Relaxed surfaces of Fe4Co5 (I4/mmm)

Miller indices refer to the conventional cell with roughly a = 8.4 Å, c = 2.8 Å. A slab's termination, or an adsorbate's site, needn't be the most stable one. Unless it was free, the lattice is the bulk crystal's, which may come from another functional.

A (301) slab (30 Co and 24 Fe atoms, net moment 116.1 μB), relaxed in PBEsol:
54
Lattice="7.2625 0 0 2.421 6.8471 0 0 0 24.0411" pbc="T T F"
Fe 5.617 2.282 7.044
Fe 4.024 4.535 7.044
Co 0.011 0.008 7.145
Fe 2.427 0.016 7.057
Fe 0.824 2.283 7.057
Co 3.22 2.277 7.181
Co 6.441 4.555 7.184
Co 8.858 4.574 7.187
Co 7.265 6.827 7.187
Co 1.61 1.139 9.045
Fe 6.457 1.146 9.033
Co 4.857 3.434 9.015
Co 7.286 3.386 9.044
Fe 3.233 5.705 9.033
Co 5.621 5.741 9.044
Fe 4.033 1.15 9.058
Fe 2.429 3.419 9.058
Co 8.068 5.704 9.108
Fe 2.415 0.008 11.039
Fe 0.813 2.274 11.039
Co 3.224 2.28 11.039
Co 5.662 2.279 11.011
Co 4.036 4.578 11.011
Co 6.471 4.576 11.022
Co 9.682 6.846 11.024
Fe 4.838 0.011 11.05
Fe 1.623 4.557 11.05
Co 1.599 1.13 13.019
Co 4.033 1.128 13.03
Fe 6.446 1.148 12.991
Co 2.408 3.427 13.03
Co 4.846 3.426 13.003
Fe 7.257 3.432 13.002
Fe 3.232 5.695 12.991
Fe 5.655 5.698 13.002
Co 8.072 5.707 13.018
Co 0.002 0.001 14.933
Fe 4.837 0 15.009
Co 3.213 2.272 15.026
Fe 5.641 2.287 14.983
Co 8.046 2.32 14.997
Fe 1.613 4.56 15.009
Fe 4.036 4.556 14.983
Co 6.459 4.567 14.996
Co 4.87 6.812 14.997
Co 6.474 1.132 16.854
Co 1.628 1.151 16.857
Co 4.85 3.429 16.861
Co 3.225 5.726 16.854
Co 8.059 5.698 16.896
Fe 4.045 1.171 16.997
Fe 2.453 3.424 16.997
Fe 7.246 3.423 16.984
Fe 5.642 5.69 16.984

A (110) slab (10 Co and 8 Fe atoms, net moment 38.6 μB), relaxed in PBEsol:
18
Lattice="2.7954 0 0 1.3977 5.9297 0 0 0 24.0218" pbc="T T F"
Fe 0 0 7.028
Co 1.398 1.975 7.156
Co 2.795 3.955 7.156
Co 1.398 0 9.019
Fe 2.795 1.965 9.047
Fe 1.398 3.964 9.047
Fe 0 0 11.019
Co 1.398 1.966 11.014
Co 2.795 3.964 11.014
Fe 1.398 0 13.003
Co 2.795 1.966 13.008
Co 1.398 3.964 13.008
Co 0 0 15.002
Fe 1.398 1.965 14.975
Fe 2.795 3.964 14.975
Co 2.795 1.975 16.866
Co 1.398 3.955 16.866
Fe 1.398 0 16.994

A (101) slab (20 Co and 16 Fe atoms, net moment 78.4 μB), relaxed in PBEsol:
36
Lattice="6.0922 0 0 0.3207 6.0838 0 0 0 23.8641" pbc="T T F"
Fe 2.315 0.25 7.15
Fe 0.372 2.299 7.15
Co 4.526 4.294 7.231
Co 0.019 0.018 7.94
Co 4.184 2.037 7.959
Co 2.254 4.071 7.959
Co 1.93 1.83 8.83
Fe 6.114 3.875 8.84
Fe 4.191 5.901 8.84
Fe 5.765 1.611 9.692
Co 3.846 3.648 9.715
Fe 1.913 5.672 9.692
Co 3.535 1.412 10.622
Co 1.597 3.455 10.622
Co 5.772 5.476 10.626
Co 1.267 1.202 11.474
Fe 5.448 3.242 11.485
Fe 3.524 5.269 11.485
Fe 5.134 1.017 12.379
Co 3.222 3.056 12.39
Fe 1.286 5.073 12.379
Co 2.892 0.803 13.242
Co 0.954 2.846 13.242
Co 5.13 4.867 13.238
Co 0.643 0.61 14.149
Fe 4.816 2.647 14.172
Fe 2.897 4.67 14.172
Fe 4.468 0.384 15.025
Co 2.559 2.428 15.034
Fe 0.618 4.441 15.025
Co 2.235 0.187 15.905
Co 0.305 2.222 15.905
Co 4.47 4.241 15.924
Co 6.375 6.048 16.633
Fe 4.117 1.96 16.714
Fe 2.174 4.008 16.714

A (411) slab (35 Co and 28 Fe atoms, net moment 135.8 μB), relaxed in PBEsol:
63
Lattice="7.2625 0 0 3.2276 8.2293 0 0 0 25.1035" pbc="T T F"
Fe 7.177 5.674 7.133
Co 4.765 5.628 7.232
Co 2.363 5.653 7.267
Fe 3.165 3.431 7.607
Fe 5.633 3.448 7.633
Co 8.024 3.514 7.73
Fe 1.603 1.291 8.114
Co 4.024 1.287 8.254
Co 6.452 1.272 8.265
Fe 5.72 7.317 8.642
Co 3.297 7.309 8.666
Co 8.119 7.299 8.654
Fe 4.016 5.043 9.273
Co 6.435 5.068 9.266
Fe 8.845 5.057 9.295
Co 2.407 2.83 9.792
Fe 7.248 2.844 9.827
Co 4.84 2.863 9.812
Fe 0.832 0.633 10.34
Co 3.228 0.616 10.36
Co 5.67 0.626 10.394
Co 4.869 6.651 10.875
Fe 7.289 6.66 10.879
Fe 9.716 6.663 10.885
Co 3.223 4.436 11.449
Fe 5.643 4.436 11.465
Co 8.05 4.436 11.463
Co 1.594 2.198 12.011
Co 4.029 2.205 12.024
Fe 6.444 2.211 12.027
Fe 2.42 0 12.544
Co 0 0 12.552
Fe 4.843 0 12.559
Fe 4.046 6.019 13.076
Co 6.461 6.024 13.08
Co 8.896 6.031 13.093
Co 2.44 3.793 13.641
Fe 4.847 3.794 13.638
Co 7.267 3.794 13.655
Fe 0.774 1.566 14.218
Fe 3.201 1.57 14.225
Co 5.621 1.578 14.228
Co 4.82 7.603 14.709
Co 7.262 7.613 14.744
Fe 9.658 7.596 14.763
Fe 3.242 5.385 15.276
Co 5.65 5.366 15.292
Co 8.083 5.399 15.312
Fe 1.645 3.173 15.809
Co 4.055 3.161 15.838
Fe 6.474 3.186 15.831
Co 2.371 0.93 16.449
Co 7.193 0.921 16.437
Fe 4.77 0.912 16.462
Co 6.466 6.943 16.85
Co 4.038 6.957 16.838
Fe 8.887 6.938 16.99
Co 2.466 4.716 17.374
Fe 4.857 4.781 17.47
Fe 7.326 4.798 17.497
Co 8.127 2.576 17.836
Co 5.725 2.601 17.871
Fe 3.313 2.555 17.97

A (211) slab (25 Co and 20 Fe atoms, net moment 97.1 μB), relaxed in PBEsol:
45
Lattice="6.0922 0 0 -0.962 7.1985 0 0 0 24.613" pbc="T T F"
Fe 1.897 5.037 7.141
Co 2.559 0.262 7.283
Co 2.273 2.654 7.307
Fe 0.298 0.824 7.813
Fe -0.005 3.264 7.814
Co -0.283 5.647 7.928
Co 4.186 1.441 8.532
Co 3.888 3.869 8.54
Fe 3.548 6.235 8.475
Co 1.611 4.25 9.314
Co 1.876 1.821 9.367
Fe 1.289 6.641 9.36
Co 6.079 0.015 10.063
Fe 5.76 2.415 10.054
Fe -0.631 4.816 10.076
Fe 3.853 0.547 10.794
Co 3.523 2.944 10.781
Co 3.228 5.361 10.766
Fe 1.596 1.003 11.589
Co 1.264 3.395 11.569
Co 0.964 5.811 11.595
Co 5.451 1.543 12.306
Fe 5.129 3.939 12.309
Fe 4.811 6.345 12.304
Fe 3.214 2.082 13.024
Co 2.884 4.473 13.018
Co 2.584 6.888 13.044
Co 1.286 0.141 13.832
Fe 0.956 2.538 13.819
Co 0.619 4.923 13.847
Fe 4.478 5.468 14.537
Fe 5.141 0.67 14.559
Co 4.822 3.07 14.55
Co 2.934 1.265 15.246
Fe 2.558 3.643 15.253
Co 2.236 6.034 15.299
Co 0.623 1.644 16.08
Fe 0.299 4.048 16.138
Co -0.041 6.415 16.073
Co 4.131 4.637 16.685
Fe 4.512 2.262 16.8
Fe 3.853 7.02 16.799
Co 2.537 0.431 17.306
Co 2.251 2.823 17.33
Fe 1.951 5.247 17.472

A (310) slab (20 Co and 16 Fe atoms, net moment 78.2 μB), relaxed in PBEsol:
36
Lattice="2.7954 0 0 1.3977 13.2593 0 0 0 23.8645" pbc="T T F"
Fe 1.398 11.457 7.12
Co 1.398 2.741 7.213
Fe 2.795 7.263 7.184
Co 2.795 0.912 7.947
Co 2.795 9.705 7.923
Co 1.398 5.391 7.965
Fe 2.795 3.611 8.823
Fe 2.795 12.367 8.797
Co 1.398 7.978 8.901
Fe 1.398 1.763 9.682
Fe 2.795 6.189 9.718
Co 1.398 10.577 9.686
Co 1.398 4.43 10.624
Co 1.398 13.25 10.577
Co 2.795 8.843 10.682
Co 2.795 2.63 11.457
Fe 1.398 7.07 11.521
Fe 2.795 11.477 11.455
Fe 1.398 0.885 12.344
Co 2.795 5.326 12.407
Fe 1.398 9.737 12.41
Co 1.398 3.526 13.241
Co 1.398 12.372 13.182
Co 2.795 7.965 13.288
Fe 2.795 1.767 14.147
Fe 1.398 6.192 14.182
Co 2.795 10.638 14.178
Fe 2.795 4.345 15.041
Co 2.795 13.237 14.963
Fe 1.398 8.848 15.068
Co 1.398 2.565 15.899
Co 2.795 7.044 15.918
Co 1.398 11.51 15.941
Fe 2.795 0.692 16.681
Co 1.398 5.215 16.651
Fe 2.795 9.758 16.745

A (321) slab (30 Co and 24 Fe atoms, net moment 116.5 μB), relaxed in PBEsol:
54
Lattice="6.0922 0 0 -1.6033 9.0239 0 0 0 24.2824" pbc="T T F"
Fe 0.289 0.262 7.185
Fe 1.233 6.216 7.194
Co 3.752 3.209 7.268
Co 4.163 0.935 7.806
Co -0.958 6.983 7.799
Co 1.614 3.971 7.86
Fe -0.65 4.661 8.213
Co 1.912 1.63 8.308
Fe 2.908 7.649 8.259
Fe -0.305 2.347 8.731
Co 3.254 5.367 8.745
Fe 0.666 8.351 8.74
Co 0.015 0.017 9.475
Co 3.546 3.025 9.507
Co 0.977 6.014 9.473
Fe 3.854 0.676 10.07
Co 1.231 3.662 10.1
Fe 4.818 6.71 10.058
Fe 5.127 4.376 10.632
Co 2.579 7.396 10.637
Fe 1.599 1.361 10.657
Co 5.454 2.051 11.237
Co 2.889 5.057 11.202
Co 0.323 8.074 11.218
Fe 3.213 2.74 11.846
Co 0.633 5.738 11.849
Fe 4.182 8.759 11.85
Co 3.535 0.415 12.433
Fe 0.955 3.413 12.437
Fe 4.475 6.418 12.432
Co 4.806 4.102 13.046
Co 1.279 1.096 13.08
Co 2.242 7.103 13.064
Fe 2.569 4.792 13.626
Co -0.014 7.781 13.645
Fe 5.133 1.777 13.65
Co 2.937 2.491 14.182
Fe 0.314 5.477 14.213
Fe 3.839 8.467 14.224
Co 3.191 0.139 14.809
Co 0.622 3.128 14.775
Co 4.154 6.136 14.807
Co 0.915 0.786 15.538
Fe 1.899 6.826 15.542
Fe 4.473 3.806 15.551
Co 2.256 4.523 15.974
Fe -0.343 7.528 16.023
Fe 4.818 1.492 16.07
Co 2.554 2.182 16.422
Co 0.005 5.218 16.476
Co 3.523 8.194 16.483
Co 0.416 2.944 17.014
Fe 3.879 5.891 17.097
Fe 1.332 8.961 17.088
